Relaxed crystal structures

InRhTiO5 (R3m), relaxed in r2SCAN:
{"group": "R3m", "cell": {"a": 3.276, "c": 30.764}, "sites": [["In", "3a", 0, 0, 0], ["Rh", "3a", 0, 0, 0.2003], ["Ti", "3a", 0, 0, 0.7722], ["O", "3a", 0, 0, 0.3077], ["O", "3a", 0, 0, 0.4417], ["O", "3a", 0, 0, 0.5603], ["O", "3a", 0, 0, 0.7123], ["O", "3a", 0, 0, 0.8371]]}

InRhTiO5 (Cc), relaxed in r2SCAN:
{"group": "Cc", "cell": {"a": 10.688, "b": 5.145, "c": 7.127, "beta": 111.74}, "sites": [["Rh", "4a", 0, 0.0002, 0], ["In", "4a", 0.1425, 0.498, 0.2363], ["Ti", "4a", 0.8667, 0.4942, 0.7682], ["O", "4a", 0.9959, 0.8005, 0.2501], ["O", "4a", 0.0728, 0.3393, 0.4456], ["O", "4a", 0.909, 0.6566, 0.5416], ["O", "4a", 0.1958, 0.8692, 0.6488], ["O", "4a", 0.8268, 0.1789, 0.3491]]}

InRhTiO5 (Cc), relaxed in r2SCAN:
{"group": "Ia", "cell": {"a": 12.796, "b": 5.171, "c": 5.44, "beta": 104.53}, "sites": [["Ti", "4a", 0, 0.0108, 0], ["In", "4a", 0.1798, 0.0043, 0.6721], ["Rh", "4a", 0.8269, -0.0079, 0.1961], ["O", "4a", 0.0476, 0.2949, 0.2277], ["O", "4a", 0.9763, 0.6851, 0.7824], ["O", "4a", 0.169, 0.8771, 0.0613], ["O", "4a", 0.8614, 0.1587, 0.8844], ["O", "4a", 0.2691, 0.2977, -0.0454]]}

InRhTiO5 (Cc), relaxed in r2SCAN:
{"group": "Cc", "cell": {"a": 9.948, "b": 5.379, "c": 7.351, "beta": 110.3}, "sites": [["In", "4a", 0, 0.0028, 0], ["Rh", "4a", 0.1147, 0.4999, 0.2094], ["Ti", "4a", 0.8639, 0.5134, 0.7813], ["O", "4a", -0.0036, 0.7894, 0.2478], ["O", "4a", 0.0834, 0.35, 0.4461], ["O", "4a", 0.9159, 0.6405, 0.5574], ["O", "4a", 0.2039, 0.8324, 0.6747], ["O", "4a", 0.8035, 0.1799, 0.3306]]}

InRhTiO5 (P-1), relaxed in r2SCAN:
{"group": "P-1", "cell": {"a": 5.837, "b": 5.923, "c": 7.137, "alpha": 109.35, "beta": 108.53, "gamma": 52.28}, "sites": [["Rh", "1a", 0, 0, 0], ["Rh", "1b", 0, 0, 0.5], ["In", "2i", 0.6377, 0.642, 0.2338], ["Ti", "2i", 0.3623, 0.3662, 0.2717], ["O", "2i", 0.1901, 0.7939, 0.2446], ["O", "2i", 0.7509, 0.4228, 0.4662], ["O", "2i", 0.5811, 0.2612, 0.0645], ["O", "2i", 0.3649, -0.0125, 0.6429], ["O", "2i", 0.9338, 0.6812, 0.8492]]}

InRhTiO5 (P21/c), relaxed in r2SCAN:
{"group": "P2_1/n", "cell": {"a": 10.807, "b": 5.046, "c": 7.02, "beta": 110.13}, "sites": [["Rh", "2a", 0, 0, 0], ["Rh", "2d", 0, 0, 0.5], ["In", "4e", 0.1398, 0.5047, 0.259], ["Ti", "4e", 0.8425, 0.5472, 0.22], ["O", "4e", 0.9959, 0.8028, 0.2486], ["O", "4e", 0.1114, 0.3231, 0.51], ["O", "4e", 0.9133, 0.334, 0.0589], ["O", "4e", 0.1745, 0.8079, 0.6474], ["O", "4e", 0.8207, 0.8175, 0.8923]]}

InRhTiO5 (P21/c), relaxed in r2SCAN:
{"group": "P2_1/c", "cell": {"a": 10.785, "b": 5.091, "c": 7.097, "beta": 112.39}, "sites": [["Rh", "4e", 0.7313, 0.7581, 0.0027], ["In", "4e", 0.8937, 0.2743, 0.2731], ["Ti", "4e", 0.615, 0.2454, 0.7843], ["O", "4e", 0.7306, 0.5538, 0.2538], ["O", "4e", 0.8105, 0.0841, 0.4613], ["O", "4e", 0.646, 0.3994, 0.5542], ["O", "4e", 0.9152, 0.5795, 0.6362], ["O", "4e", 0.5499, 0.9167, 0.341]]}

InRhTiO5 (P1), relaxed in r2SCAN:
{"group": "P1", "cell": {"a": 6.764, "b": 5.193, "c": 5.512, "alpha": 88.99, "beta": 80.43, "gamma": 67.58}, "sites": [["Ti", "1a", 0.024, 0.988, 0.976], ["Ti", "1a", 1.0082, 0.4821, 0.4884], ["In", "1a", 0.3528, 0.8001, 0.492], ["In", "1a", 0.6732, 0.1379, 0.4194], ["Rh", "1a", 0.632, 0.6651, 0.8725], ["Rh", "1a", 0.3994, 0.2708, 0.0399], ["O", "1a", 0.1078, 0.2287, 0.1291], ["O", "1a", 0.9336, 0.6964, 0.7725], ["O", "1a", 0.0706, 0.1286, 0.6403], ["O", "1a", 0.9589, 0.8091, 0.2709], ["O", "1a", 0.3215, 0.6683, 0.8929], ["O", "1a", 0.7104, 0.2718, 0.0227], ["O", "1a", 0.32, 0.4328, 0.3946], ["O", "1a", 0.7039, 0.5055, 0.5185], ["O", "1a", 0.5031, 0.029, 0.7221], ["O", "1a", 0.5282, 0.9071, 0.1907]]}

InRhTiO5 (P-1), relaxed in r2SCAN:
{"group": "P-1", "cell": {"a": 7.792, "b": 5.145, "c": 5.832, "alpha": 91.35, "beta": 59.54, "gamma": 71.2}, "sites": [["Ti", "2i", 0.1995, 0.3876, -0.0011], ["Rh", "2i", 0.4079, 0.7979, 0.9792], ["In", "2i", 0.8101, 0.1074, 0.438], ["O", "2i", 0.9054, 0.4035, 0.2034], ["O", "2i", 0.1204, 0.7652, 0.2489], ["O", "2i", 0.2953, 0.1705, 0.2305], ["O", "2i", 0.5039, 0.599, 0.2218], ["O", "2i", 0.6984, 0.9634, 0.2258]]}

InRhTiO5 (P-1), relaxed in r2SCAN:
{"group": "P-1", "cell": {"a": 7.664, "b": 5.113, "c": 6.696, "alpha": 60.83, "beta": 55.15, "gamma": 71.47}, "sites": [["Ti", "2i", 0.2133, 0.4065, 0.9633], ["Rh", "2i", 0.3922, 0.7985, 0.0096], ["In", "2i", 0.8219, 0.8036, 0.4505], ["O", "2i", 0.9166, 0.2582, 0.2029], ["O", "2i", 0.1186, 0.5881, 0.2402], ["O", "2i", 0.3044, 0.057, 0.2174], ["O", "2i", 0.5034, 0.4224, 0.222], ["O", "2i", 0.7048, 0.8255, 0.2212]]}

InRhTiO5 (P1), relaxed in r2SCAN:
{"group": "P1", "cell": {"a": 7.701, "b": 5.023, "c": 6.847, "alpha": 60.77, "beta": 54.28, "gamma": 71.97}, "sites": [["Rh", "1a", 0.207, 0.403, 0.985], ["Ti", "1a", 0.8213, 0.5904, 0.0104], ["Ti", "1a", 0.4007, 0.8448, -0.0145], ["Rh", "1a", 0.6161, 0.1942, 0.9853], ["In", "1a", 0.82, 0.7796, 0.4474], ["In", "1a", 0.201, 0.2113, 0.5311], ["O", "1a", 0.9097, 0.2374, 0.2108], ["O", "1a", 0.0953, 0.7568, 0.7656], ["O", "1a", 0.1362, 0.603, 0.2228], ["O", "1a", 0.8931, 0.4087, 0.7448], ["O", "1a", 0.31, 0.0448, 0.2171], ["O", "1a", 0.7012, 0.9296, 0.7826], ["O", "1a", 0.5159, 0.4349, 0.1987], ["O", "1a", 0.5031, 0.5761, 0.7846], ["O", "1a", 0.7132, 0.8147, 0.2114], ["O", "1a", 0.3101, 0.1565, 0.7689]]}

InRhTiO5 (Cc), relaxed in r2SCAN:
{"group": "Cc", "cell": {"a": 10.449, "b": 5.115, "c": 7.327, "beta": 111.52}, "sites": [["Ti", "4a", 0, 0.0257, 0], ["In", "4a", 0.1452, 0.5009, 0.2431], ["Rh", "4a", 0.8845, 0.4967, 0.7988], ["O", "4a", 0.9996, 0.8248, 0.2593], ["O", "4a", 0.0712, 0.3408, 0.4528], ["O", "4a", 0.9051, 0.6802, 0.5576], ["O", "4a", 0.1837, 0.8754, 0.6515], ["O", "4a", 0.8304, 0.1655, 0.3773]]}

InRhTiO5 (P-1), relaxed in r2SCAN:
{"group": "P-1", "cell": {"a": 5.698, "b": 5.654, "c": 7.274, "alpha": 107.12, "beta": 106.94, "gamma": 56.53}, "sites": [["In", "1a", 0, 0, 0], ["In", "1b", 0, 0, 0.5], ["Rh", "2i", 0.6143, 0.6118, 0.2082], ["Ti", "2i", 0.3628, 0.3531, 0.2897], ["O", "2i", 0.2082, 0.7798, 0.2449], ["O", "2i", 0.7334, 0.4432, 0.4532], ["O", "2i", 0.5638, 0.2702, 0.0652], ["O", "2i", 0.3769, 0.0169, 0.6658], ["O", "2i", 0.9659, 0.6347, 0.83]]}

InRhTiO5 (P21/c), relaxed in r2SCAN:
{"group": "P2_1/c", "cell": {"a": 6.872, "b": 14.631, "c": 7.098, "beta": 90.12}, "sites": [["Rh", "4e", 0.1241, 0.0835, 0.1032], ["In", "4e", 0.6209, 0.0847, 0.0988], ["Rh", "4e", 0.3673, 0.2405, 0.314], ["In", "4e", 0.8772, 0.2367, 0.3399], ["Ti", "4e", 0.1282, 0.4208, 0.1159], ["Ti", "4e", 0.6208, 0.4189, 0.107], ["O", "4e", 0.1318, 0.3138, 0.2355], ["O", "4e", 0.6105, 0.3193, 0.2582], ["O", "4e", 0.1031, 0.4924, 0.3528], ["O", "4e", 0.6457, 0.4994, 0.3488], ["O", "4e", 0.1457, 0.1489, 0.3601], ["O", "4e", 0.5998, 0.1555, 0.3732], ["O", "4e", 0.3612, 0.1769, 0.0601], ["O", "4e", 0.8816, 0.1711, 0.0688], ["O", "4e", 0.3752, 0.4664, 0.0956], ["O", "4e", 0.8762, 0.4386, 0.0447]]}

InRhTiO5 (P21/c), relaxed in r2SCAN:
{"group": "P2_1/c", "cell": {"a": 6.878, "b": 7.087, "c": 15.049, "beta": 103.55}, "sites": [["Rh", "4e", 0.1675, 0.1043, 0.0841], ["In", "4e", 0.6652, 0.0939, 0.086], ["Rh", "4e", 0.4954, 0.314, 0.2405], ["In", "4e", 0.996, 0.3403, 0.2359], ["Ti", "4e", 0.8316, 0.1176, 0.4197], ["Ti", "4e", 0.3381, 0.1066, 0.4201], ["O", "4e", 0.2983, 0.2634, 0.3212], ["O", "4e", 0.7729, 0.2329, 0.3117], ["O", "4e", 0.8912, 0.3532, 0.492], ["O", "4e", 0.3562, 0.347, 0.5004], ["O", "4e", 0.2223, 0.3611, 0.1505], ["O", "4e", 0.6787, 0.3709, 0.154], ["O", "4e", 0.4477, 0.0603, 0.1774], ["O", "4e", 0.9725, 0.0683, 0.1713], ["O", "4e", 0.6083, 0.0884, 0.4645], ["O", "4e", 0.0911, 0.0433, 0.4369]]}

InRhTiO5 (P21/c), relaxed in r2SCAN:
{"group": "P2_1/c", "cell": {"a": 7.16, "b": 10.048, "c": 11.782, "beta": 123.12}, "sites": [["In", "4e", 0.0059, 0.2466, 0.3682], ["In", "4e", 0.0132, 0.0807, 0.1285], ["Rh", "4e", 0.0009, 0.5846, 0.8831], ["Rh", "4e", 0.4991, 0.5849, 0.8896], ["Ti", "4e", 0.4894, 0.7419, 0.6421], ["Ti", "4e", 0.4917, 0.5671, 0.377], ["O", "4e", 0.1604, 0.5679, 0.2588], ["O", "4e", 0.1612, 0.0759, 0.5108], ["O", "4e", 0.1619, 0.5907, 0.7826], ["O", "4e", 0.1618, 0.0837, 0.0037], ["O", "4e", 0.1629, 0.7399, 0.0202], ["O", "4e", 0.1653, 0.242, 0.7466], ["O", "4e", 0.4606, 0.5556, 0.7167], ["O", "4e", 0.4773, 0.1036, 0.43], ["O", "4e", 0.4913, 0.6153, 0.5305], ["O", "4e", 0.4958, 0.7297, 0.3079]]}

InGaTiO5 (Pnma), relaxed in r2SCAN:
{"group": "Pnma", "cell": {"a": 6.942, "b": 3.436, "c": 14.677}, "sites": [["In", "4c", 0.1024, 0.25, 0.0978], ["Ga", "4c", 0.1338, 0.25, 0.7386], ["Ti", "4c", 0.1304, 0.25, 0.4241], ["O", "4c", 0.3135, 0.25, 0.3324], ["O", "4c", 0.347, 0.25, 0.5143], ["O", "4c", 0.4022, 0.25, 0.161], ["O", "4c", 0.3945, 0.25, 0.7015], ["O", "4c", 0.426, 0.25, 0.9532]]}

InGaTiO5 (Pnma), relaxed in r2SCAN:
{"group": "Pnma", "cell": {"a": 7.092, "b": 3.454, "c": 14.491}, "sites": [["Ga", "4c", 0.0743, 0.25, 0.0872], ["In", "4c", 0.3028, 0.75, 0.2311], ["Ti", "4c", 0.1131, 0.25, 0.4271], ["O", "4c", 0.1972, 0.25, 0.3105], ["O", "4c", 0.3557, 0.25, 0.4885], ["O", "4c", 0.3218, 0.25, 0.1376], ["O", "4c", 0.0211, 0.75, 0.1646], ["O", "4c", 0.0405, 0.75, 0.4442]]}
